Relaxed point defects in TaAlMn (Cmcm)

Each is one defect in a periodic cell, named by the atoms that it adds and removes. Nearby atoms may have rearranged, and its site needn't be the most stable one. Unless it was free, the lattice is the bulk crystal's, which may come from another functional.

One Ta vacancy (Al16Mn16Ta15), relaxed in r2SCAN:
47
Lattice="-2.518 -4.3844 8.1879 2.518 4.3844 8.1879 -10.0146 -0.0332 0" pbc="T T T"
Mn -3.744 0.712 2.037
Mn -1.253 0.764 2.017
Mn -8.76 0.913 2.025
Mn -6.289 0.911 2.032
Ta -7.515 -1.427 3.591
Ta -2.512 -1.43 3.558
Al -5.019 -0.002 4.071
Al -0.009 0.027 4.082
Ta -7.53 1.4 4.622
Ta -2.513 1.431 4.585
Al -7.504 -2.838 6.124
Al -2.523 -2.85 6.055
Mn -8.765 -0.753 6.14
Mn -6.267 -0.733 6.123
Mn -3.749 -0.739 6.126
Al -4.98 1.549 6.138
Mn -1.252 -0.746 6.15
Al 0.006 1.544 6.185
Ta -10.018 -3.007 7.633
Ta -5.054 -2.974 7.658
Ta -7.519 1.403 7.686
Ta -2.508 1.405 7.688
Al -7.536 -4.38 8.185
Al -9.988 -0.136 8.234
Al -5.032 0.007 8.169
Al -7.497 4.335 8.163
Ta -7.464 -1.456 8.643
Al -2.575 -1.402 8.625
Ta 0.01 2.946 8.688
Ta -4.993 2.951 8.675
Al -5.083 -1.568 10.24
Mn -8.766 0.675 10.227
Mn -6.264 0.717 10.223
Mn -3.764 0.715 10.233
Mn -1.265 0.689 10.22
Al -7.512 2.81 10.227
Al -2.527 2.826 10.218
Ta -7.477 -1.46 11.797
Ta -2.556 -1.436 11.861
Al -10.021 -0.182 12.195
Al -5.012 -0.011 12.278
Ta -7.522 1.391 12.768
Ta -2.521 1.418 12.754
Mn -8.761 -0.747 14.308
Mn -6.259 -0.741 14.324
Mn -3.751 -0.74 14.34
Mn -1.255 -0.731 14.316

One Mn vacancy (Al16Mn15Ta16, net moment 3.5 μB), relaxed in r2SCAN:
47
Lattice="-2.518 -4.3844 8.1879 2.518 4.3844 8.1879 -10.0146 -0.0332 0" pbc="T T T"
Mn -8.753 0.699 2.05
Mn -6.238 0.704 2.103
Mn -3.757 0.719 2.077
Mn -1.251 0.715 2.051
Ta -2.453 -1.435 3.532
Ta -7.5 -1.444 3.593
Al -0.011 -0.008 4.102
Al -4.892 -0.09 4.186
Ta -2.466 1.483 4.545
Ta -7.5 1.401 4.594
Al -7.507 -2.838 6.141
Al -2.666 -2.711 6.141
Mn -8.791 -0.766 6.141
Mn -6.283 -0.739 6.141
Mn -1.465 -0.603 6.141
Al -4.97 1.554 6.141
Al 0.039 1.574 6.141
Ta -10.058 -2.968 7.691
Ta -5.049 -3 7.729
Ta -7.5 1.401 7.688
Ta -2.466 1.483 7.737
Al -4.892 -0.09 8.096
Al -7.534 -4.381 8.202
Al -2.514 -4.348 8.177
Al -0.011 -0.008 8.18
Ta -7.5 -1.444 8.688
Ta -2.453 -1.435 8.75
Ta -4.976 2.929 8.682
Ta 0.03 2.953 8.68
Al -10.014 -1.592 10.246
Al -5.009 -1.574 10.213
Mn -8.753 0.699 10.232
Mn -6.238 0.704 10.179
Mn -3.757 0.719 10.205
Mn -1.251 0.715 10.231
Al -7.496 2.793 10.224
Al -2.491 2.811 10.257
Ta -7.494 -1.455 11.788
Ta -2.488 -1.432 11.79
Al -5.016 0.004 12.268
Al 0.004 0.036 12.293
Ta -2.531 1.385 12.741
Ta -7.54 1.416 12.778
Mn -8.758 -0.714 14.329
Mn -6.253 -0.727 14.329
Mn -3.752 -0.728 14.329
Mn -1.237 -0.715 14.329

One Al vacancy (Al15Mn16Ta16, net moment 0.1 μB), relaxed in r2SCAN:
47
Lattice="-2.518 -4.3844 8.1879 2.518 4.3844 8.1879 -10.0146 -0.0332 0" pbc="T T T"
Al -5.007 -0.017 0
Mn -8.799 0.659 1.826
Mn -1.207 0.696 1.8
Mn -6.277 0.697 2.046
Mn -3.739 0.699 2.047
Ta -7.507 -1.457 3.574
Ta -2.495 -1.447 3.602
Al -0.001 0.036 3.997
Al -5.006 -0.01 4.093
Ta -7.506 1.391 4.6
Ta -2.51 1.42 4.581
Al -7.514 -2.832 6.135
Mn -8.766 -0.741 6.094
Mn -6.252 -0.747 6.137
Mn -3.735 -0.734 6.139
Mn -1.233 -0.721 6.098
Al -5 1.556 6.136
Al 0.035 1.572 6.106
Al -2.49 -2.824 6.268
Ta -9.982 -2.934 7.691
Ta -5.09 -2.925 7.68
Ta -7.51 1.343 7.682
Ta -2.503 1.422 7.687
Al -5.007 -0.017 8.188
Al 0 0 8.188
Ta -7.512 -1.455 8.688
Ta -2.504 -1.377 8.694
Ta -4.924 2.892 8.696
Ta -0.033 2.901 8.685
Al -7.525 2.791 10.108
Al -5.015 -1.589 10.24
Mn -6.28 0.701 10.236
Mn -3.762 0.714 10.238
Al -2.5 2.799 10.241
Al -10.05 -1.605 10.27
Mn -8.782 0.688 10.278
Mn -1.249 0.707 10.282
Ta -7.504 -1.454 11.795
Ta -2.508 -1.424 11.776
Al -5.008 -0.024 12.282
Al -10.014 -0.069 12.379
Ta -7.519 1.414 12.773
Ta -2.507 1.423 12.802
Mn -6.276 -0.732 14.329
Mn -3.737 -0.73 14.33
Mn -1.216 -0.692 14.55
Mn -8.808 -0.729 14.576
